Relaxed structures from a DFT study of O at the Σ5 (310)[001] symmetric tilt grain boundary in fcc Cu

They can include metastable forms and reference structures, such as a clean host or a free molecule. Learned potentials proposed many of the starting structures, and made any amorphous part.

A periodic cell (Cu160O), relaxed in r2SCAN with the first 24 atoms held:
161
Lattice="7.1513 5.6536 0 -7.1513 5.6536 0 0 0 23.2678" pbc="T T T"
Cu 0.894 0.896 0
Cu -4.469 4.713 0
Cu -0.894 4.713 0
Cu 2.682 4.714 0
Cu -2.682 6.549 0
Cu 0.894 6.549 0
Cu 4.47 6.549 0
Cu -0.894 10.367 0
Cu -2.681 3.13 1.147
Cu 0.894 3.131 1.147
Cu -2.682 8.784 1.147
Cu 0.894 8.784 1.147
Cu -0.894 1.404 1.563
Cu -4.469 7.059 1.563
Cu -0.894 7.058 1.563
Cu 2.682 7.058 1.563
Cu -0.894 1.404 21.704
Cu -4.469 7.059 21.704
Cu -0.894 7.058 21.704
Cu 2.682 7.058 21.704
Cu -2.681 3.13 22.12
Cu 0.894 3.131 22.12
Cu -2.682 8.784 22.12
Cu 0.894 8.784 22.12
Cu -6.261 5.356 2.094
Cu -2.688 5.357 2.089
Cu 0.894 5.357 2.091
Cu 4.471 5.357 2.095
Cu -4.473 3.697 2.698
Cu -0.896 3.701 2.689
Cu 2.685 3.699 2.695
Cu -0.895 9.349 2.698
Cu 0.891 1.956 3.282
Cu -2.682 7.608 3.279
Cu 0.89 7.606 3.281
Cu 4.468 7.609 3.282
Cu -4.475 5.934 3.817
Cu -0.897 5.933 3.812
Cu 2.681 5.932 3.816
Cu 6.255 5.933 3.821
Cu -2.687 4.244 4.367
Cu 0.897 4.241 4.37
Cu 4.471 4.239 4.381
Cu 0.887 9.892 4.38
Cu -0.897 2.551 4.946
Cu 2.683 2.543 4.95
Cu -0.895 8.192 4.96
Cu 2.673 8.194 4.954
Cu 0.886 0.844 5.521
Cu -2.687 6.498 5.515
Cu 0.89 6.49 5.519
Cu 4.464 6.495 5.519
Cu -4.483 4.809 6.066
Cu -0.893 4.817 6.06
Cu 2.687 4.804 6.073
Cu -0.896 10.456 6.083
Cu -2.697 3.121 6.614
Cu 0.892 3.121 6.624
Cu -2.683 8.752 6.644
Cu 0.886 8.753 6.647
Cu -0.905 1.418 7.194
Cu -4.475 7.068 7.21
Cu -0.891 7.059 7.23
Cu 2.668 7.055 7.211
Cu -6.267 5.364 7.778
Cu -2.695 5.385 7.753
Cu 0.904 5.367 7.783
Cu 4.463 5.358 7.777
Cu -4.486 3.698 8.318
Cu -0.915 3.727 8.296
Cu 2.689 3.7 8.337
Cu -0.894 9.324 8.336
Cu 0.915 2.035 8.82
Cu 4.442 7.632 8.833
Cu -2.694 7.597 8.916
Cu 0.915 7.584 8.931
Cu -4.466 5.944 9.497
Cu 2.716 5.946 9.529
Cu 6.164 5.886 9.468
Cu -0.898 5.95 9.503
Cu -2.717 4.33 10.031
Cu 4.467 4.222 10.08
Cu 0.885 4.312 10.058
Cu 0.91 9.822 10.057
O 0.245 1.334 10.499
Cu 2.703 2.527 10.503
Cu -1.109 2.676 10.501
Cu -0.898 8.148 10.491
Cu 2.754 8.167 10.487
Cu -4.461 4.729 11.643
Cu 2.676 4.74 11.64
Cu -0.909 4.832 11.648
Cu -2.724 6.615 11.644
Cu 0.921 6.601 11.618
Cu -0.881 10.36 11.651
Cu 4.412 6.553 11.775
Cu 1.032 0.844 12.16
Cu -0.884 2.54 12.825
Cu 2.739 2.548 12.83
Cu -0.887 8.143 12.794
Cu 2.674 8.161 12.796
Cu -2.666 4.227 13.219
Cu 0.894 4.25 13.212
Cu 4.487 4.256 13.223
Cu 0.908 9.859 13.247
Cu -4.406 5.928 13.795
Cu -0.893 5.936 13.781
Cu 2.68 5.932 13.758
Cu 6.258 5.934 13.779
Cu 0.921 1.97 14.404
Cu -2.654 7.612 14.389
Cu 0.9 7.59 14.369
Cu 4.475 7.592 14.354
Cu -0.883 9.333 14.949
Cu -4.451 3.673 14.953
Cu -0.88 3.687 14.962
Cu 2.696 3.699 14.965
Cu -6.241 5.366 15.488
Cu -2.664 5.357 15.498
Cu 0.901 5.359 15.491
Cu 4.478 5.362 15.496
Cu 2.691 7.049 16.048
Cu -0.887 1.403 16.054
Cu -4.447 7.059 16.066
Cu -0.879 7.053 16.062
Cu -2.672 3.094 16.627
Cu 0.905 3.103 16.644
Cu -2.668 8.76 16.638
Cu 0.905 8.758 16.625
Cu -4.459 4.801 17.192
Cu -0.885 4.799 17.202
Cu 2.687 4.803 17.206
Cu -0.883 10.458 17.189
Cu 0.904 0.836 17.742
Cu 0.904 6.49 17.748
Cu 4.476 6.489 17.748
Cu -2.668 6.491 17.752
Cu -0.889 2.536 18.314
Cu 2.69 2.54 18.32
Cu -0.883 8.194 18.314
Cu 2.688 8.19 18.31
Cu -2.679 4.235 18.89
Cu 0.899 4.239 18.899
Cu 4.478 4.238 18.893
Cu 0.901 9.892 18.89
Cu -4.466 5.929 19.449
Cu 6.263 5.928 19.449
Cu -0.888 5.93 19.453
Cu 2.688 5.93 19.455
Cu 0.897 1.953 19.984
Cu -2.677 7.607 19.988
Cu 0.898 7.607 19.986
Cu 4.473 7.606 19.985
Cu -4.469 3.695 20.57
Cu -0.893 3.695 20.572
Cu 2.685 3.698 20.574
Cu -0.89 9.35 20.573
Cu -6.254 5.358 21.174
Cu -2.68 5.356 21.172
Cu 0.898 5.357 21.176
Cu 4.475 5.357 21.176

A slab (Cu160O), relaxed in r2SCAN with the first 24 atoms held:
161
Lattice="7.1513 5.6536 0 -7.1513 5.6536 0 0 0 35.08" pbc="T T F"
Cu -0.896 1.426 16.55
Cu -4.472 7.081 16.55
Cu -0.896 7.08 16.55
Cu 2.679 7.08 16.55
Cu -2.684 3.153 16.962
Cu 0.891 3.153 16.962
Cu -2.684 8.807 16.962
Cu 0.891 8.807 16.962
Cu 0.891 0.918 18.105
Cu -4.472 4.739 18.09
Cu -0.896 4.739 18.09
Cu 2.679 4.74 18.09
Cu -2.684 6.572 18.105
Cu 0.891 6.572 18.105
Cu 4.467 6.572 18.105
Cu -0.896 10.393 18.09
Cu -2.684 3.146 19.253
Cu 0.891 3.147 19.253
Cu -2.684 8.8 19.253
Cu 0.891 8.8 19.253
Cu -0.896 1.416 19.671
Cu -4.472 7.071 19.671
Cu -0.896 7.07 19.671
Cu 2.679 7.07 19.671
Cu -4.467 4.876 6.496
Cu -0.892 4.876 6.496
Cu 2.684 4.876 6.496
Cu -0.891 10.529 6.496
Cu 0.897 0.875 6.999
Cu -2.679 6.529 6.999
Cu 0.897 6.529 6.999
Cu 4.473 6.529 7
Cu -0.891 2.563 7.475
Cu 2.684 2.563 7.476
Cu -0.891 8.216 7.476
Cu 2.684 8.216 7.476
Cu -2.679 4.229 8.011
Cu 0.896 4.229 8.011
Cu 4.472 4.229 8.011
Cu 0.897 9.883 8.012
Cu -4.468 5.984 8.634
Cu -0.892 5.984 8.634
Cu 2.684 5.984 8.634
Cu 6.26 5.983 8.635
Cu 0.895 2.03 9.192
Cu -2.68 7.684 9.192
Cu 0.895 7.683 9.192
Cu 4.471 7.684 9.192
Cu -4.468 3.712 9.749
Cu -0.893 3.712 9.749
Cu 2.683 3.712 9.749
Cu -0.893 9.365 9.75
Cu -6.257 5.394 10.311
Cu -2.681 5.395 10.311
Cu 0.894 5.394 10.311
Cu 4.47 5.395 10.311
Cu -0.893 1.438 10.883
Cu -4.469 7.092 10.882
Cu -0.893 7.092 10.882
Cu 2.683 7.092 10.883
Cu -2.681 3.135 11.453
Cu 0.894 3.135 11.453
Cu -2.682 8.788 11.453
Cu 0.894 8.788 11.453
Cu -4.469 4.829 12.017
Cu -0.894 4.829 12.017
Cu 2.682 4.829 12.017
Cu -0.893 10.483 12.017
Cu 0.894 0.864 12.577
Cu -2.682 6.517 12.577
Cu 0.894 6.517 12.577
Cu 4.47 6.517 12.577
Cu -0.894 2.564 13.144
Cu 2.681 2.564 13.144
Cu -0.895 8.217 13.143
Cu 2.682 8.217 13.143
Cu -2.684 4.262 13.719
Cu 0.892 4.262 13.718
Cu 4.468 4.262 13.718
Cu 0.893 9.916 13.718
Cu -4.472 5.955 14.285
Cu -0.897 5.956 14.284
Cu 2.679 5.956 14.283
Cu 6.255 5.955 14.285
Cu 0.891 1.978 14.824
Cu -2.684 7.632 14.824
Cu 0.891 7.632 14.824
Cu 4.467 7.632 14.824
Cu -4.473 3.717 15.403
Cu -0.896 3.719 15.403
Cu 2.679 3.719 15.403
Cu -0.896 9.371 15.402
Cu -6.259 5.379 16.006
Cu -2.684 5.38 16.006
Cu 0.892 5.38 16.004
Cu 4.468 5.379 16.005
Cu -6.26 5.371 20.202
Cu -2.684 5.372 20.201
Cu 0.892 5.375 20.202
Cu 4.466 5.372 20.2
Cu -4.472 3.711 20.804
Cu -0.897 3.711 20.802
Cu 2.681 3.711 20.801
Cu -0.896 9.365 20.803
Cu 0.893 1.967 21.391
Cu -2.684 7.621 21.392
Cu 0.893 7.622 21.395
Cu 4.47 7.621 21.392
Cu -4.469 5.942 21.933
Cu -0.895 5.943 21.936
Cu 2.683 5.942 21.935
Cu 6.256 5.942 21.933
Cu -2.68 4.251 22.488
Cu 0.894 4.253 22.482
Cu 4.468 4.251 22.488
Cu 0.894 9.904 22.492
Cu -0.891 2.557 23.065
Cu 2.679 2.558 23.065
Cu -0.897 8.209 23.066
Cu 2.686 8.208 23.065
Cu 0.894 0.854 23.634
Cu -2.685 6.51 23.637
Cu 0.894 6.508 23.643
Cu 4.474 6.509 23.638
Cu -4.469 4.811 24.195
Cu -0.889 4.82 24.196
Cu 2.678 4.821 24.196
Cu -0.894 10.465 24.194
Cu -2.671 3.121 24.763
Cu 0.894 3.13 24.755
Cu -2.691 8.776 24.763
Cu 0.895 8.763 24.764
Cu -0.893 1.435 25.331
Cu -4.469 7.088 25.331
Cu -0.905 7.097 25.331
Cu 2.695 7.097 25.331
Cu -6.256 5.387 25.883
Cu -2.68 5.402 25.885
Cu 0.896 5.41 25.912
Cu 4.471 5.403 25.885
Cu -4.46 3.691 26.44
Cu -0.898 9.345 26.44
Cu -0.873 3.708 26.455
Cu 2.666 3.707 26.455
Cu 0.897 1.935 26.999
Cu -2.731 7.615 27.1
Cu 0.897 7.593 27.086
Cu 4.526 7.615 27.102
Cu -4.456 5.909 27.589
Cu 6.251 5.909 27.589
Cu -0.928 5.973 27.575
Cu 2.722 5.973 27.575
Cu -2.657 4.232 28.072
Cu 4.452 4.232 28.071
Cu 0.898 9.884 28.065
Cu 0.896 4.416 28.157
Cu -0.829 2.569 28.648
Cu 2.623 2.568 28.648
Cu -0.91 8.259 28.584
Cu 2.705 8.26 28.585
O 0.898 2.916 29.323

A slab (Cu160O), relaxed in r2SCAN with the first 24 atoms held:
161
Lattice="7.1513 5.6536 0 -7.1513 5.6536 0 0 0 35.08" pbc="T T F"
Cu -0.896 1.426 16.55
Cu -4.472 7.081 16.55
Cu -0.896 7.08 16.55
Cu 2.679 7.08 16.55
Cu -2.684 3.153 16.962
Cu 0.891 3.153 16.962
Cu -2.684 8.807 16.962
Cu 0.891 8.807 16.962
Cu 0.891 0.918 18.105
Cu -4.472 4.739 18.09
Cu -0.896 4.739 18.09
Cu 2.679 4.74 18.09
Cu -2.684 6.572 18.105
Cu 0.891 6.572 18.105
Cu 4.467 6.572 18.105
Cu -0.896 10.393 18.09
Cu -2.684 3.146 19.253
Cu 0.891 3.147 19.253
Cu -2.684 8.8 19.253
Cu 0.891 8.8 19.253
Cu -0.896 1.416 19.671
Cu -4.472 7.071 19.671
Cu -0.896 7.07 19.671
Cu 2.679 7.07 19.671
O -4.465 6.716 6.13
Cu -4.465 4.804 6.496
Cu -0.874 4.849 6.506
Cu 2.686 4.949 6.492
Cu -0.908 10.503 6.505
Cu 0.884 0.879 6.919
Cu -2.664 6.534 6.919
Cu 0.872 6.545 7.003
Cu 4.499 6.546 7.001
Cu 2.683 2.598 7.403
Cu -0.874 2.564 7.493
Cu -0.905 8.218 7.493
Cu 2.685 8.214 7.468
Cu -2.673 4.216 8.026
Cu 0.912 4.244 8.023
Cu 4.458 4.244 8.023
Cu 0.892 9.871 8.026
Cu -0.924 5.987 8.615
Cu 2.685 5.994 8.639
Cu 6.293 5.987 8.614
Cu -4.467 5.945 8.707
Cu 0.913 2.017 9.177
Cu -2.695 7.67 9.177
Cu 0.889 7.672 9.201
Cu 4.481 7.672 9.2
Cu -4.467 3.693 9.749
Cu 2.685 3.696 9.72
Cu -0.884 3.71 9.752
Cu -0.9 9.364 9.752
Cu -6.264 5.389 10.324
Cu -2.672 5.39 10.324
Cu 0.89 5.399 10.309
Cu 4.478 5.399 10.308
Cu -0.884 1.436 10.883
Cu -4.468 7.093 10.897
Cu -0.899 7.09 10.883
Cu 2.685 7.087 10.884
Cu 0.9 3.133 11.448
Cu -2.685 8.787 11.447
Cu -2.678 3.131 11.452
Cu 0.893 8.784 11.451
Cu -4.469 4.823 12.019
Cu -0.888 4.827 12.02
Cu 2.683 4.826 12.001
Cu -0.897 10.48 12.02
Cu 0.895 0.862 12.584
Cu -2.681 6.516 12.584
Cu 0.893 6.516 12.579
Cu 4.472 6.516 12.581
Cu -0.892 2.562 13.141
Cu 2.683 2.565 13.146
Cu -0.895 8.215 13.141
Cu 2.682 8.212 13.142
Cu -2.68 4.259 13.716
Cu 0.897 4.26 13.715
Cu 4.466 4.26 13.717
Cu 0.891 9.913 13.717
Cu -4.471 5.954 14.284
Cu -0.894 5.953 14.287
Cu 2.681 5.951 14.281
Cu 6.256 5.953 14.286
Cu 0.891 1.977 14.825
Cu -2.682 7.63 14.826
Cu 0.892 7.63 14.825
Cu 4.468 7.63 14.825
Cu -4.472 3.716 15.401
Cu -0.896 3.717 15.403
Cu 2.68 3.717 15.406
Cu -0.896 9.37 15.403
Cu -6.259 5.378 16.006
Cu -2.685 5.378 16.006
Cu 0.892 5.379 16.006
Cu 4.468 5.379 16.005
Cu -6.26 5.373 20.199
Cu -2.684 5.373 20.199
Cu 0.891 5.373 20.2
Cu 4.466 5.374 20.2
Cu -4.472 3.714 20.801
Cu -0.897 3.714 20.801
Cu 2.679 3.713 20.801
Cu -0.896 9.367 20.801
Cu 0.892 1.97 21.392
Cu -2.683 7.623 21.392
Cu 0.893 7.624 21.392
Cu 4.468 7.624 21.392
Cu -4.47 5.945 21.932
Cu -0.894 5.945 21.933
Cu 2.682 5.945 21.933
Cu 6.257 5.945 21.932
Cu -2.682 4.256 22.488
Cu 0.894 4.255 22.489
Cu 4.469 4.256 22.488
Cu 0.894 9.91 22.489
Cu -0.894 2.561 23.066
Cu 2.682 2.561 23.067
Cu -0.894 8.214 23.066
Cu 2.682 8.214 23.067
Cu 0.894 0.861 23.637
Cu -2.682 6.514 23.637
Cu 0.893 6.514 23.637
Cu 4.469 6.514 23.637
Cu -4.47 4.823 24.196
Cu -0.895 4.823 24.197
Cu 2.681 4.823 24.196
Cu -0.895 10.476 24.196
Cu -2.682 3.128 24.762
Cu 0.893 3.128 24.763
Cu -2.682 8.781 24.763
Cu 0.893 8.781 24.762
Cu -0.894 1.442 25.333
Cu -4.469 7.096 25.333
Cu -0.894 7.096 25.333
Cu 2.682 7.096 25.333
Cu -6.257 5.413 25.892
Cu -2.682 5.413 25.893
Cu 0.894 5.413 25.893
Cu 4.47 5.413 25.893
Cu -4.468 3.713 26.443
Cu -0.893 3.713 26.444
Cu 2.683 3.714 26.443
Cu -0.893 9.367 26.443
Cu 0.896 1.959 27.068
Cu -2.679 7.612 27.068
Cu 0.897 7.612 27.067
Cu 4.472 7.613 27.067
Cu -4.468 5.945 27.607
Cu -0.892 5.945 27.608
Cu 2.683 5.946 27.607
Cu 6.259 5.946 27.607
Cu -2.679 4.257 28.081
Cu 0.896 4.257 28.081
Cu 4.472 4.257 28.08
Cu 0.897 9.911 28.08
Cu -0.892 2.605 28.582
Cu 2.684 2.604 28.581
Cu -0.891 8.258 28.582
Cu 2.684 8.258 28.582

A slab (Cu159O), relaxed in r2SCAN with the first 24 atoms held:
160
Lattice="7.1513 5.6536 0 -7.1513 5.6536 0 0 0 35.08" pbc="T T F"
Cu -0.896 1.426 16.55
Cu -4.472 7.081 16.55
Cu -0.896 7.08 16.55
Cu 2.679 7.08 16.55
Cu -2.684 3.153 16.962
Cu 0.891 3.153 16.962
Cu -2.684 8.807 16.962
Cu 0.891 8.807 16.962
Cu 0.891 0.918 18.105
Cu -4.472 4.739 18.09
Cu -0.896 4.739 18.09
Cu 2.679 4.74 18.09
Cu -2.684 6.572 18.105
Cu 0.891 6.572 18.105
Cu 4.467 6.572 18.105
Cu -0.896 10.393 18.09
Cu -2.684 3.146 19.253
Cu 0.891 3.147 19.253
Cu -2.684 8.8 19.253
Cu 0.891 8.8 19.253
Cu -0.896 1.416 19.671
Cu -4.472 7.071 19.671
Cu -0.896 7.07 19.671
Cu 2.679 7.07 19.671
Cu -4.465 4.875 6.494
Cu -0.89 4.874 6.495
Cu 2.686 4.875 6.493
Cu -0.89 10.53 6.494
Cu 0.898 0.875 6.997
Cu -2.677 6.528 6.998
Cu 0.898 6.528 6.997
Cu 4.473 6.529 6.997
Cu -0.89 2.562 7.474
Cu 2.686 2.562 7.474
Cu -0.89 8.216 7.474
Cu 2.685 8.216 7.474
Cu -2.678 4.228 8.01
Cu 0.899 4.228 8.009
Cu 4.474 4.229 8.009
Cu 0.898 9.882 8.009
Cu -4.466 5.983 8.633
Cu -0.89 5.983 8.633
Cu 2.685 5.982 8.633
Cu 6.261 5.983 8.632
Cu 0.897 2.029 9.19
Cu -2.679 7.683 9.191
Cu 0.897 7.683 9.19
Cu 4.472 7.682 9.19
Cu -4.468 3.711 9.748
Cu -0.891 3.711 9.748
Cu 2.684 3.711 9.748
Cu -0.892 9.365 9.748
Cu -6.255 5.394 10.31
Cu -2.68 5.394 10.31
Cu 0.896 5.394 10.31
Cu 4.472 5.394 10.309
Cu -0.892 1.437 10.881
Cu -4.467 7.091 10.882
Cu -0.892 7.091 10.882
Cu 2.684 7.09 10.881
Cu -2.681 3.133 11.451
Cu 0.896 3.134 11.452
Cu -2.68 8.787 11.452
Cu 0.895 8.787 11.452
Cu -4.468 4.828 12.016
Cu -0.892 4.828 12.016
Cu 2.684 4.828 12.016
Cu -0.892 10.482 12.016
Cu 0.895 0.864 12.576
Cu -2.681 6.517 12.577
Cu 0.896 6.516 12.576
Cu 4.471 6.517 12.576
Cu -0.894 2.562 13.142
Cu 2.683 2.563 13.143
Cu -0.893 8.216 13.143
Cu 2.683 8.216 13.142
Cu -2.683 4.261 13.717
Cu 0.893 4.262 13.717
Cu 4.469 4.262 13.718
Cu 0.894 9.915 13.717
Cu -4.471 5.955 14.284
Cu -0.895 5.955 14.283
Cu 2.68 5.955 14.284
Cu 6.256 5.955 14.285
Cu 0.892 1.977 14.823
Cu -2.684 7.631 14.823
Cu 0.892 7.631 14.823
Cu 4.468 7.631 14.824
Cu -4.472 3.717 15.404
Cu -0.896 3.718 15.402
Cu 2.679 3.718 15.403
Cu -0.896 9.37 15.402
Cu -6.258 5.378 16.005
Cu -2.683 5.38 16.005
Cu 0.891 5.379 16.005
Cu 4.468 5.379 16.005
Cu -6.26 5.371 20.203
Cu -2.686 5.372 20.199
Cu 0.894 5.374 20.199
Cu 4.467 5.372 20.198
Cu -4.474 3.711 20.808
Cu -0.898 3.713 20.801
Cu 2.682 3.71 20.805
Cu -0.895 9.363 20.811
Cu 0.892 1.969 21.395
Cu -2.682 7.622 21.393
Cu 0.894 7.626 21.393
Cu 4.467 7.623 21.396
Cu -4.47 5.944 21.933
Cu -0.894 5.944 21.927
Cu 2.682 5.943 21.931
Cu 6.253 5.944 21.932
Cu -2.686 4.257 22.488
Cu 0.895 4.254 22.482
Cu 4.471 4.254 22.492
Cu 0.892 9.909 22.506
Cu -0.897 2.561 23.065
Cu 2.684 2.555 23.069
Cu -0.894 8.211 23.075
Cu 2.679 8.214 23.075
Cu 0.89 0.856 23.634
Cu -2.677 6.516 23.637
Cu 0.891 6.519 23.627
Cu 4.463 6.515 23.642
Cu -4.465 4.828 24.206
Cu -0.898 4.821 24.186
Cu 2.687 4.819 24.192
Cu -0.904 10.476 24.205
Cu -2.687 3.132 24.762
Cu 0.895 3.116 24.756
Cu -2.677 8.779 24.77
Cu 0.885 8.777 24.785
Cu -0.901 1.44 25.321
Cu -4.471 7.086 25.333
Cu 2.665 7.088 25.345
Cu -0.881 7.096 25.352
Cu 0.895 5.382 25.832
Cu -6.267 5.423 25.888
Cu -2.654 5.421 25.904
Cu 4.446 5.411 25.909
Cu -4.482 3.717 26.438
Cu -0.879 3.697 26.436
Cu 2.668 3.704 26.445
Cu -0.886 9.343 26.494
Cu 4.453 7.616 27.048
Cu 0.886 1.961 27.081
Cu -2.641 7.631 27.056
Cu 0.861 7.678 27.107
Cu -0.912 5.941 27.625
Cu 6.228 5.943 27.581
Cu -4.424 5.955 27.597
Cu 2.691 5.965 27.657
Cu 4.464 4.247 28.049
Cu -2.661 4.259 28.063
Cu 0.91 9.998 28.059
Cu 0.884 4.209 28.168
O 0.867 6.14 28.426
Cu -0.928 2.571 28.577
Cu 2.696 2.58 28.561
Cu 2.73 8.361 28.603
